Relaxed surfaces of LiSbBr4 (P2/m)

Miller indices refer to the conventional cell with roughly a = 7.0 Å, b = 4.1 Å, c = 7.2 Å, beta = 101.0°. A slab's termination, or an adsorbate's site, needn't be the most stable one. Unless it was free, the lattice is the bulk crystal's, which may come from another functional.

A (001) slab (8 Br, 2 Li and 2 Sb atoms), relaxed in r2SCAN+rVV10:
12
Lattice="3.9953 0 0 0 6.8719 0 0 0 23.9045" pbc="T T F"
Br 0 2.258 7.125
Br 1.998 5.74 7.281
Sb 1.998 3.423 8.786
Li 0 6.854 8.78
Br 1.998 1.082 10.279
Br 0 4.582 10.439
Br 0 0.104 13.465
Br 1.998 3.605 13.625
Sb 1.998 1.264 15.119
Li 0 4.705 15.124
Br 1.998 5.819 16.624
Br 0 2.429 16.779
